Relaxed structures from a DFT study of SrCp2 adsorbed on bare Cu(111)

They can include metastable forms and reference structures, such as a clean host or a free molecule. Learned potentials proposed many of the starting structures, and made any amorphous part.

A slab (C10Cu64H10Sr), relaxed in r2SCAN+rVV10 with the first 32 atoms held:
85
Lattice="10.07 0 0 -5.035 8.7209 0 0 0 27" pbc="T T F"
Cu 0 1.454 5
Cu 2.518 1.454 5
Cu 5.035 1.454 5
Cu 7.553 1.454 5
Cu -1.259 3.634 5
Cu 1.259 3.634 5
Cu 3.776 3.634 5
Cu 6.294 3.634 5
Cu -2.518 5.814 5
Cu 0 5.814 5
Cu 2.518 5.814 5
Cu 5.035 5.814 5
Cu -3.776 7.994 5
Cu -1.259 7.994 5
Cu 1.259 7.994 5
Cu 3.776 7.994 5
Cu 1.259 0.727 7.056
Cu 3.776 0.727 7.056
Cu 6.294 0.727 7.056
Cu 8.811 0.727 7.056
Cu 0 2.907 7.056
Cu 2.518 2.907 7.056
Cu 5.035 2.907 7.056
Cu 7.553 2.907 7.056
Cu -1.259 5.087 7.056
Cu 1.259 5.087 7.056
Cu 3.776 5.087 7.056
Cu 6.294 5.087 7.056
Cu -2.518 7.267 7.056
Cu 0 7.267 7.056
Cu 2.518 7.267 7.056
Cu 5.035 7.267 7.056
Cu 2.478 0.025 9.089
Cu 5.002 0.022 9.089
Cu 7.516 0.022 9.095
Cu 10.037 0.02 9.093
Cu 1.224 2.202 9.102
Cu 3.739 2.2 9.101
Cu 6.257 2.197 9.09
Cu 8.776 2.205 9.097
Cu -0.037 4.37 9.078
Cu 2.48 4.385 9.1
Cu 4.999 4.38 9.089
Cu 7.519 4.403 9.136
Cu -1.321 6.554 9.106
Cu 1.23 6.569 9.078
Cu 3.737 6.564 9.091
Cu 6.278 6.553 9.135
Cu -0.031 5.828 11.045
Cu -0.044 1.481 11.135
Cu 2.472 1.482 11.136
Cu 4.984 1.472 11.14
Cu 7.51 1.485 11.115
Cu 6.231 3.635 11.096
Cu -1.287 3.652 11.136
Cu 1.215 3.662 11.138
Cu 3.723 3.658 11.131
Cu 2.459 5.845 11.146
Cu 4.965 5.836 11.092
Cu -3.819 8.037 11.127
Cu -1.303 8.031 11.097
Cu 1.212 8.022 11.135
Cu 3.739 8.023 11.111
Cu -2.532 5.849 11.355
H 6.371 5.253 12.951
H 7.187 0.737 13.593
C -2.895 5.58 13.629
H 3.358 7.048 13.675
Sr -0.173 6.793 13.917
H -1.875 3.625 14.032
H -3.655 7.603 14.223
C 1.95 8.668 14.307
C -2.105 4.631 14.358
C 2.59 7.401 14.354
C -3.048 6.738 14.459
C 6.135 0.049 15.431
C 2.132 6.724 15.504
C -1.766 5.206 15.581
C -2.352 6.51 15.644
H 5.543 0.912 15.701
H 2.465 5.752 15.842
C 1.221 7.574 16.175
H -1.185 4.739 16.364
H -2.286 7.189 16.483
H 0.728 7.359 17.113

A slab (C10Cu64H10Sr), relaxed in r2SCAN+rVV10 with the first 32 atoms held:
85
Lattice="10.07 0 0 -5.035 8.7209 0 0 0 27" pbc="T T F"
Cu 0 1.454 5
Cu 2.518 1.454 5
Cu 5.035 1.454 5
Cu 7.553 1.454 5
Cu -1.259 3.634 5
Cu 1.259 3.634 5
Cu 3.776 3.634 5
Cu 6.294 3.634 5
Cu -2.518 5.814 5
Cu 0 5.814 5
Cu 2.518 5.814 5
Cu 5.035 5.814 5
Cu -3.776 7.994 5
Cu -1.259 7.994 5
Cu 1.259 7.994 5
Cu 3.776 7.994 5
Cu 1.259 0.727 7.056
Cu 3.776 0.727 7.056
Cu 6.294 0.727 7.056
Cu 8.811 0.727 7.056
Cu 0 2.907 7.056
Cu 2.518 2.907 7.056
Cu 5.035 2.907 7.056
Cu 7.553 2.907 7.056
Cu -1.259 5.087 7.056
Cu 1.259 5.087 7.056
Cu 3.776 5.087 7.056
Cu 6.294 5.087 7.056
Cu -2.518 7.267 7.056
Cu 0 7.267 7.056
Cu 2.518 7.267 7.056
Cu 5.035 7.267 7.056
Cu 2.484 0.022 9.1
Cu 5.015 0.008 9.14
Cu 7.5 0.008 9.125
Cu 10.033 0.018 9.091
Cu 1.224 2.201 9.094
Cu 3.737 2.203 9.09
Cu 6.255 2.203 9.088
Cu 8.779 2.208 9.099
Cu -0.04 4.365 9.078
Cu 2.479 4.383 9.092
Cu 4.997 4.382 9.097
Cu 7.523 4.379 9.113
Cu -1.309 6.572 9.07
Cu 1.234 6.589 9.101
Cu 3.742 6.56 9.096
Cu 6.255 6.559 9.1
Cu -0.062 5.841 11.009
Cu -0.039 1.468 11.11
Cu 2.474 1.479 11.121
Cu 4.975 1.508 11.102
Cu 7.511 1.498 11.078
Cu 1.214 3.664 11.13
Cu 3.721 3.668 11.139
Cu 6.242 3.668 11.127
Cu -2.561 5.845 11.14
Cu 2.472 5.834 11.123
Cu 4.991 5.838 11.133
Cu -3.82 8.018 11.136
Cu -1.318 8.01 11.143
Cu 3.747 8.012 11.117
Cu -1.295 3.669 11.191
Cu 1.203 7.996 11.349
H 6.559 0.499 12.965
H 8.289 2.726 13.391
H 0.807 2.068 13.748
C 1.251 8.406 13.654
Sr 0.364 5.579 13.891
H 4.148 0.199 14.077
C -1.118 3.132 14.15
H 3.277 7.638 14.214
C 0.236 2.757 14.359
C 0.024 8.428 14.392
C 2.23 7.747 14.464
C -1.513 3.968 15.218
H -2.502 4.38 15.367
C 0.671 3.36 15.556
C 0.245 7.779 15.607
C 1.609 7.357 15.651
H 1.645 3.239 16.011
C -0.413 4.099 16.092
H -0.484 7.639 16.394
H 2.083 6.848 16.479
H -0.408 4.644 17.026

A slab (C10Cu64H10Sr), relaxed in r2SCAN+rVV10 with the first 32 atoms held:
85
Lattice="10.07 0 0 -5.035 8.7209 0 0 0 27" pbc="T T F"
Cu 0 1.454 5
Cu 2.518 1.454 5
Cu 5.035 1.454 5
Cu 7.553 1.454 5
Cu -1.259 3.634 5
Cu 1.259 3.634 5
Cu 3.776 3.634 5
Cu 6.294 3.634 5
Cu -2.518 5.814 5
Cu 0 5.814 5
Cu 2.518 5.814 5
Cu 5.035 5.814 5
Cu -3.776 7.994 5
Cu -1.259 7.994 5
Cu 1.259 7.994 5
Cu 3.776 7.994 5
Cu 1.259 0.727 7.056
Cu 3.776 0.727 7.056
Cu 6.294 0.727 7.056
Cu 8.811 0.727 7.056
Cu 0 2.907 7.056
Cu 2.518 2.907 7.056
Cu 5.035 2.907 7.056
Cu 7.553 2.907 7.056
Cu -1.259 5.087 7.056
Cu 1.259 5.087 7.056
Cu 3.776 5.087 7.056
Cu 6.294 5.087 7.056
Cu -2.518 7.267 7.056
Cu 0 7.267 7.056
Cu 2.518 7.267 7.056
Cu 5.035 7.267 7.056
Cu 2.48 0.022 9.097
Cu 4.998 0.02 9.089
Cu 7.518 0.042 9.135
Cu 10.033 0.01 9.081
Cu 1.228 2.207 9.079
Cu 3.736 2.204 9.091
Cu 6.277 2.192 9.137
Cu 8.75 2.191 9.107
Cu -0.032 4.383 9.087
Cu 2.48 4.383 9.096
Cu 5 4.38 9.095
Cu 7.51 4.385 9.087
Cu -1.296 6.56 9.102
Cu 1.22 6.558 9.09
Cu 3.741 6.565 9.095
Cu 6.258 6.563 9.102
Cu -0.031 1.468 11.058
Cu 2.458 1.48 11.139
Cu 4.96 1.476 11.096
Cu -1.307 3.672 11.084
Cu 1.211 3.659 11.134
Cu 3.734 3.662 11.114
Cu 6.249 3.677 11.13
Cu -2.564 5.841 11.137
Cu -0.05 5.83 11.144
Cu 2.475 5.848 11.113
Cu 4.989 5.841 11.134
Cu -3.82 8.021 11.137
Cu -1.313 8.017 11.132
Cu 1.194 7.997 11.093
Cu 3.748 8.013 11.133
Cu 7.535 1.49 11.355
H 6.383 0.842 12.946
H 3.111 3.724 13.509
C 7.167 1.214 13.624
H 1.34 5.732 13.806
Sr -0.26 2.586 13.917
H 3.254 8.038 14.039
H 6.297 3.195 14.208
C 2.329 3.778 14.259
C 8.005 0.312 14.36
C 1.409 4.847 14.427
C 6.947 2.364 14.451
C 2.152 2.872 15.329
H 2.737 1.98 15.506
C 8.306 0.908 15.582
C 7.648 2.177 15.64
C 0.669 4.599 15.601
H -0.085 5.248 16.025
C 1.135 3.385 16.164
H 8.906 0.473 16.37
H 7.675 2.862 16.476
H 0.793 2.944 17.09

A slab (C10Cu64H10Sr), relaxed in r2SCAN+rVV10 with the first 32 atoms held:
85
Lattice="10.07 0 0 -5.035 8.7209 0 0 0 27" pbc="T T F"
Cu 0 1.454 5
Cu 2.518 1.454 5
Cu 5.035 1.454 5
Cu 7.553 1.454 5
Cu -1.259 3.634 5
Cu 1.259 3.634 5
Cu 3.776 3.634 5
Cu 6.294 3.634 5
Cu -2.518 5.814 5
Cu 0 5.814 5
Cu 2.518 5.814 5
Cu 5.035 5.814 5
Cu -3.776 7.994 5
Cu -1.259 7.994 5
Cu 1.259 7.994 5
Cu 3.776 7.994 5
Cu 1.259 0.727 7.056
Cu 3.776 0.727 7.056
Cu 6.294 0.727 7.056
Cu 8.811 0.727 7.056
Cu 0 2.907 7.056
Cu 2.518 2.907 7.056
Cu 5.035 2.907 7.056
Cu 7.553 2.907 7.056
Cu -1.259 5.087 7.056
Cu 1.259 5.087 7.056
Cu 3.776 5.087 7.056
Cu 6.294 5.087 7.056
Cu -2.518 7.267 7.056
Cu 0 7.267 7.056
Cu 2.518 7.267 7.056
Cu 5.035 7.267 7.056
Cu 2.481 0.021 9.095
Cu 4.995 0.024 9.089
Cu 7.515 0.022 9.088
Cu 10.037 0.026 9.095
Cu 1.221 2.188 9.079
Cu 3.737 2.2 9.09
Cu 6.255 2.202 9.098
Cu 8.779 2.201 9.108
Cu -0.049 4.39 9.075
Cu 2.488 4.41 9.105
Cu 5.001 4.382 9.093
Cu 7.513 4.379 9.101
Cu 1.239 6.549 9.139
Cu 3.721 6.55 9.13
Cu -1.293 6.561 9.098
Cu 6.254 6.558 9.092
Cu 1.194 3.66 11.028
Cu 2.471 1.483 11.136
Cu 4.979 1.49 11.139
Cu 7.504 1.489 11.131
Cu -1.305 3.663 11.14
Cu 3.733 3.654 11.109
Cu 6.247 3.658 11.135
Cu -2.565 5.839 11.134
Cu -0.061 5.829 11.139
Cu 5.001 5.831 11.125
Cu -3.821 8.01 11.11
Cu -1.303 8.018 11.115
Cu 3.74 8.045 11.085
Cu 1.198 8.052 11.097
Cu -0.037 1.489 11.167
Cu 2.462 5.817 11.356
H 2.625 7.142 12.948
H -0.264 0.575 13.646
C 2.452 6.296 13.63
H -2.7 8.588 13.587
Sr 1.908 3.377 13.909
H 0.266 6.549 14.055
H 4.558 5.791 14.201
C 1.876 0.546 14.297
C 0.506 0.92 14.327
C 3.505 5.771 14.449
C 1.231 6.177 14.374
C 2.507 1.109 15.428
C 0.297 1.713 15.476
C 2.937 5.323 15.641
C 1.53 5.574 15.594
H 3.543 0.973 15.708
H -0.651 2.119 15.802
C 1.531 1.82 16.161
H 0.825 5.352 16.383
H 3.471 4.888 16.475
H 1.69 2.331 17.101

A slab (C10Cu64H10Sr), relaxed in r2SCAN+rVV10 with the first 32 atoms held:
85
Lattice="10.07 0 0 -5.035 8.7209 0 0 0 27" pbc="T T F"
Cu 0 1.454 5
Cu 2.518 1.454 5
Cu 5.035 1.454 5
Cu 7.553 1.454 5
Cu -1.259 3.634 5
Cu 1.259 3.634 5
Cu 3.776 3.634 5
Cu 6.294 3.634 5
Cu -2.518 5.814 5
Cu 0 5.814 5
Cu 2.518 5.814 5
Cu 5.035 5.814 5
Cu -3.776 7.994 5
Cu -1.259 7.994 5
Cu 1.259 7.994 5
Cu 3.776 7.994 5
Cu 1.259 0.727 7.056
Cu 3.776 0.727 7.056
Cu 6.294 0.727 7.056
Cu 8.811 0.727 7.056
Cu 0 2.907 7.056
Cu 2.518 2.907 7.056
Cu 5.035 2.907 7.056
Cu 7.553 2.907 7.056
Cu -1.259 5.087 7.056
Cu 1.259 5.087 7.056
Cu 3.776 5.087 7.056
Cu 6.294 5.087 7.056
Cu -2.518 7.267 7.056
Cu 0 7.267 7.056
Cu 2.518 7.267 7.056
Cu 5.035 7.267 7.056
Cu 2.476 0.019 9.085
Cu 4.997 0.022 9.092
Cu 7.517 0.02 9.094
Cu 10.035 0.018 9.087
Cu 1.22 2.204 9.102
Cu 3.74 2.2 9.092
Cu 6.256 2.202 9.098
Cu 8.775 2.201 9.095
Cu -0.031 4.388 9.121
Cu 2.474 4.382 9.113
Cu 5 4.383 9.091
Cu 7.515 4.382 9.093
Cu -1.291 6.559 9.106
Cu 1.217 6.555 9.116
Cu 3.738 6.562 9.098
Cu 6.255 6.566 9.085
Cu -0.052 1.464 11.115
Cu 2.477 1.467 11.119
Cu 4.988 1.482 11.139
Cu 7.504 1.481 11.137
Cu -1.325 3.649 11.107
Cu 3.749 3.651 11.111
Cu 6.245 3.661 11.139
Cu -2.587 5.844 11.113
Cu 4.997 5.842 11.124
Cu 2.494 5.851 11.134
Cu -3.824 8.021 11.131
Cu -1.317 8.039 11.116
Cu 1.213 8.045 11.109
Cu 3.735 8.027 11.123
Cu 1.22 3.633 11.154
Cu -0.069 5.86 11.171
H -0.865 3.792 13.589
C 0.035 4.395 13.646
C 0.084 5.817 13.67
H -0.77 6.482 13.656
H 1.659 2.865 13.77
C 1.363 3.907 13.761
C 1.447 6.201 13.81
H 1.819 7.218 13.831
C 2.233 5.026 13.867
H 3.314 4.986 13.92
H -2.635 5.105 16.067
Sr 0.712 5.024 16.246
C -1.952 5.014 16.901
H 8.37 2.81 17.091
C -1.451 3.805 17.435
H -1.624 7.131 17.509
C -1.409 6.08 17.653
C -0.599 4.124 18.52
C -0.573 5.531 18.654
H -0.098 3.414 19.165
H -0.051 6.087 19.422

The free adsorbate (C10H10Sr), relaxed in r2SCAN+rVV10:
21
C10H10Sr
Sr 0.047 -0.003 -0.562
C -2.735 -0.043 -0.505
C -2.334 -0.357 0.814
C -1.735 -1.637 0.796
C -1.764 -2.115 -0.534
C -2.382 -1.13 -1.339
H -3.265 0.848 -0.813
H -2.494 0.257 1.689
H -1.356 -2.172 1.656
H -1.422 -3.086 -0.867
H -2.6 -1.218 -2.395
C 2.139 1.83 -0.721
C 2.77 0.564 -0.73
C 2.594 -0.02 0.546
C 1.854 0.883 1.342
C 1.573 2.027 0.56
H 2.139 2.545 -1.532
H 3.337 0.142 -1.549
H 2.994 -0.971 0.87
H 1.582 0.741 2.378
H 1.057 2.915 0.897

A slab (C10Cu64H10Sr), relaxed in rev-vdW-DF2 with the first 32 atoms held:
85
Lattice="10.204 0 0 -5.102 8.8369 0 0 0 27.3591" pbc="T T F"
Cu 0 1.473 5.066
Cu 2.551 1.473 5.066
Cu 5.102 1.473 5.066
Cu 7.653 1.473 5.066
Cu -1.276 3.682 5.066
Cu 1.276 3.682 5.066
Cu 3.826 3.682 5.066
Cu 6.378 3.682 5.066
Cu -2.551 5.891 5.066
Cu 0 5.891 5.066
Cu 2.551 5.891 5.066
Cu 5.102 5.891 5.066
Cu -3.826 8.1 5.066
Cu -1.276 8.1 5.066
Cu 1.276 8.1 5.066
Cu 3.826 8.1 5.066
Cu 1.276 0.737 7.15
Cu 3.826 0.737 7.15
Cu 6.378 0.737 7.15
Cu 8.928 0.737 7.15
Cu 0 2.946 7.15
Cu 2.551 2.946 7.15
Cu 5.102 2.946 7.15
Cu 7.653 2.946 7.15
Cu -1.276 5.155 7.15
Cu 1.276 5.155 7.15
Cu 3.826 5.155 7.15
Cu 6.378 5.155 7.15
Cu -2.551 7.364 7.15
Cu 0 7.364 7.15
Cu 2.552 7.364 7.15
Cu 5.102 7.364 7.15
Cu 2.51 0.023 9.203
Cu 5.073 0.021 9.204
Cu 7.617 0.02 9.215
Cu 10.171 0.018 9.213
Cu 1.242 2.229 9.221
Cu 3.792 2.227 9.221
Cu 6.342 2.224 9.207
Cu 8.894 2.232 9.213
Cu -0.035 4.429 9.202
Cu 2.515 4.439 9.217
Cu 5.067 4.437 9.207
Cu -1.334 6.635 9.227
Cu 3.788 6.649 9.207
Cu 1.245 6.651 9.201
Cu 7.62 4.46 9.253
Cu 6.364 6.638 9.255
Cu 6.318 3.682 11.238
Cu -0.031 5.903 11.219
Cu 5.03 5.911 11.239
Cu -1.322 8.137 11.224
Cu -0.043 1.496 11.283
Cu 2.508 1.497 11.287
Cu 5.057 1.485 11.292
Cu 7.613 1.502 11.262
Cu -1.304 3.698 11.277
Cu 1.235 3.705 11.286
Cu 3.777 3.702 11.281
Cu 2.495 5.916 11.288
Cu -3.867 8.14 11.277
Cu 1.23 8.121 11.287
Cu 3.788 8.126 11.26
Cu -2.568 5.928 11.515
H 6.457 5.244 13.154
C -2.981 5.663 13.831
H 3.057 8.003 13.784
H 6.546 1.328 14.008
Sr -0.389 7.143 14.091
H -1.773 3.817 14.286
H -3.937 7.629 14.374
C 2.262 8.136 14.52
C 6.523 0.443 14.645
C -2.1 4.812 14.586
C -3.246 6.828 14.633
C 1.976 7.258 15.596
C 5.722 0.269 15.799
C -1.824 5.449 15.8
H 2.484 6.318 15.805
C -2.535 6.696 15.83
H 5.006 0.989 16.193
C 0.971 7.863 16.393
H -1.204 5.054 16.604
H -2.54 7.402 16.659
H 0.564 7.462 17.319

A slab (C10Cu64H10Sr), relaxed in vdW-DF2 with the first 32 atoms held:
85
Lattice="10.6168 0 0 -5.3084 9.1944 0 0 0 28.4661" pbc="T T F"
Cu 0 1.533 5.271
Cu 2.655 1.533 5.271
Cu 5.308 1.533 5.271
Cu 7.963 1.533 5.271
Cu -1.327 3.831 5.271
Cu 1.327 3.831 5.271
Cu 3.981 3.831 5.271
Cu 6.636 3.831 5.271
Cu -2.655 6.13 5.271
Cu 0 6.13 5.271
Cu 2.655 6.13 5.271
Cu 5.308 6.13 5.271
Cu -3.981 8.428 5.271
Cu -1.327 8.428 5.271
Cu 1.327 8.428 5.271
Cu 3.981 8.428 5.271
Cu 1.327 0.766 7.439
Cu 3.981 0.766 7.439
Cu 6.636 0.766 7.439
Cu 9.289 0.766 7.439
Cu 0 3.065 7.439
Cu 2.655 3.065 7.439
Cu 5.308 3.065 7.439
Cu 7.963 3.065 7.439
Cu -1.327 5.363 7.439
Cu 1.327 5.363 7.439
Cu 3.981 5.363 7.439
Cu 6.636 5.363 7.439
Cu -2.655 7.662 7.439
Cu 0 7.662 7.439
Cu 2.655 7.662 7.439
Cu 5.308 7.662 7.439
Cu 2.629 0.014 9.584
Cu 5.289 0.011 9.591
Cu 7.929 0.008 9.598
Cu 10.596 0.014 9.585
Cu 1.304 2.311 9.595
Cu 3.956 2.308 9.593
Cu 6.608 2.305 9.582
Cu 9.267 2.314 9.588
Cu -0.025 4.601 9.578
Cu 2.628 4.606 9.59
Cu 5.283 4.607 9.583
Cu 7.939 4.614 9.599
Cu -1.357 6.906 9.576
Cu 1.306 6.913 9.582
Cu 3.952 6.907 9.583
Cu 6.616 6.906 9.596
Cu -0.025 1.544 11.749
Cu 7.94 1.551 11.726
Cu 3.953 3.837 11.749
Cu 6.601 3.829 11.719
Cu -0.025 6.13 11.705
Cu 2.624 6.133 11.745
Cu 5.273 6.137 11.719
Cu -1.357 8.435 11.732
Cu 3.969 8.437 11.716
Cu 2.63 1.539 11.752
Cu 5.281 1.537 11.752
Cu -1.348 3.843 11.757
Cu 1.3 3.841 11.754
Cu -2.67 6.146 11.78
Cu -4.001 8.443 11.752
Cu 1.289 8.424 11.785
H 2.542 8.71 14.146
H 6.6 5.583 14.203
Sr -0.695 7.041 14.831
H -2.152 3.743 14.857
C 7.305 5.658 15.018
C 1.886 8.514 14.981
H 5.946 1.18 15.078
C -2.343 4.668 15.384
C 6.212 0.221 15.501
H 2.694 6.589 15.789
C 1.995 7.409 15.877
C -3.313 6.669 16.023
H -3.975 7.523 16.06
C -1.762 5.064 16.612
C 0.423 8.875 16.717
C -2.368 6.297 17.013
C 1.103 7.637 16.953
H -1.031 4.506 17.178
H 5.016 0.144 17.381
H 0.986 7.006 17.823
H -2.166 6.829 17.931

The free adsorbate (C10H10Sr), relaxed in rev-vdW-DF2:
21
C10H10Sr
Sr -0.617 -0.074 -0.049
C 0.025 0.243 -2.734
C 1.14 0.754 -2.022
C 0.736 1.949 -1.372
C -0.629 2.177 -1.683
C -1.07 1.122 -2.525
H 0.023 -0.641 -3.371
H 2.14 0.324 -2.006
H 1.373 2.598 -0.774
H -1.22 3.039 -1.374
H -2.056 1.035 -2.979
C -0.499 -2.26 1.668
C -1.145 -1.246 2.422
C -0.194 -0.227 2.691
C 1.038 -0.612 2.103
C 0.85 -1.868 1.47
H -0.945 -3.201 1.345
H -2.173 -1.273 2.783
H -0.367 0.668 3.287
H 1.973 -0.058 2.158
H 1.617 -2.448 0.96

The free adsorbate (C10H10Sr), relaxed in vdW-DF2:
21
C10H10Sr
Sr -0.432 0 -0.003
C 0.054 0.278 -2.794
C 1.171 0.901 -2.167
C 0.715 2.096 -1.542
C -0.684 2.212 -1.782
C -1.093 1.088 -2.555
H 0.084 -0.619 -3.396
H 2.194 0.556 -2.205
H 1.332 2.818 -1.026
H -1.312 3.041 -1.486
H -2.084 0.916 -2.951
C -0.564 -2.28 1.7
C -1.174 -1.238 2.457
C -0.16 -0.303 2.814
C 1.075 -0.766 2.279
C 0.826 -1.988 1.59
H -1.056 -3.168 1.332
H -2.209 -1.2 2.765
H -0.294 0.571 3.436
H 2.041 -0.302 2.417
H 1.57 -2.612 1.117
